Relaxed surfaces of SiNi7 (Fm-3m)

Miller indices refer to the conventional cell with roughly a = 7.0 Å. A slab's termination, or an adsorbate's site, needn't be the most stable one. Unless it was free, the lattice is the bulk crystal's, which may come from another functional.

A (331) slab (49 Ni and 7 Si atoms, net moment 27.2 μB), relaxed in r2SCAN with the first 24 atoms held:
56
Lattice="4.9144 0 0 2.4572 10.7106 0 0 0 25.9383" pbc="T T F"
Ni 2.457 4.51 10.976
Ni 4.914 4.51 10.976
Ni 3.686 9.865 10.976
Ni 6.143 9.865 10.976
Ni 2.457 1.127 11.773
Si 4.914 1.127 11.773
Ni 3.686 6.483 11.773
Ni 6.143 6.483 11.773
Ni 1.229 3.1 12.571
Ni 3.686 3.1 12.571
Ni 2.457 8.456 12.571
Ni 4.914 8.456 12.571
Si 2.457 5.073 13.368
Ni 4.914 5.073 13.368
Ni 3.686 10.429 13.368
Ni 6.143 10.429 13.368
Ni 2.457 1.691 14.165
Ni 4.914 1.691 14.165
Ni 3.686 7.046 14.165
Ni 6.143 7.046 14.165
Ni 1.229 3.664 14.962
Ni 3.686 3.664 14.962
Ni 2.457 9.019 14.962
Si 4.914 9.019 14.962
Ni 2.457 0.046 7.072
Si 4.914 0.096 7.214
Ni 1.235 2.021 7.835
Ni 3.68 2.021 7.835
Si 2.457 3.949 8.633
Ni 4.914 3.951 8.613
Ni 3.689 9.306 8.603
Ni 6.14 9.306 8.603
Ni 2.457 0.55 9.355
Ni 3.688 5.901 9.379
Ni 6.141 5.901 9.379
Ni 4.914 0.587 9.456
Ni 2.457 7.878 10.138
Si 4.914 7.854 10.101
Ni 1.229 2.532 10.204
Ni 3.685 2.532 10.204
Ni 1.225 0.279 15.747
Ni 3.69 0.279 15.747
Ni 2.457 5.649 15.779
Ni 4.914 5.663 15.818
Ni 2.457 2.255 16.531
Si 4.914 2.261 16.512
Ni 3.689 7.623 16.544
Ni 6.14 7.623 16.544
Ni 1.231 4.234 17.332
Ni 3.684 4.234 17.332
Ni 2.457 9.567 17.342
Ni 4.914 9.581 17.31
Ni 1.222 0.82 18.09
Ni 3.692 0.82 18.09
Ni 2.457 2.781 18.824
Ni 4.914 2.762 18.762

A (110) slab (35 Ni and 5 Si atoms, net moment 19.3 μB), relaxed in r2SCAN with the first 12 atoms held:
40
Lattice="4.9144 0 0 0 6.95 0 0 0 26.2659" pbc="T T F"
Si 0 0 11.904
Ni 2.457 0 11.904
Ni 0 3.475 11.904
Ni 2.457 3.475 11.904
Ni 1.229 1.737 13.133
Ni 3.686 1.737 13.133
Ni 1.229 5.212 13.133
Ni 3.686 5.212 13.133
Ni 0 0 14.362
Ni 2.457 0 14.362
Ni 0 3.475 14.362
Si 2.457 3.475 14.362
Ni 2.457 0 7.073
Si 0 0 7.221
Ni 1.231 1.753 8.235
Ni 3.684 1.753 8.235
Ni 1.231 5.197 8.235
Ni 3.684 5.197 8.235
Ni 2.457 0 9.408
Ni 0 3.475 9.414
Si 2.457 3.475 9.39
Ni 0 0 9.525
Ni 1.232 1.748 10.68
Ni 3.682 1.748 10.68
Ni 1.232 5.202 10.68
Ni 3.682 5.202 10.68
Ni 1.227 1.751 15.583
Ni 3.687 1.751 15.583
Ni 1.227 5.199 15.583
Ni 3.687 5.199 15.583
Si 0 0 16.77
Ni 2.457 0 16.791
Ni 2.457 3.475 16.841
Ni 0 3.475 16.88
Ni 1.229 1.741 18.017
Ni 3.685 1.741 18.017
Ni 1.229 5.209 18.017
Ni 3.685 5.209 18.017
Ni 0 0 19.093
Ni 2.457 0 19.155
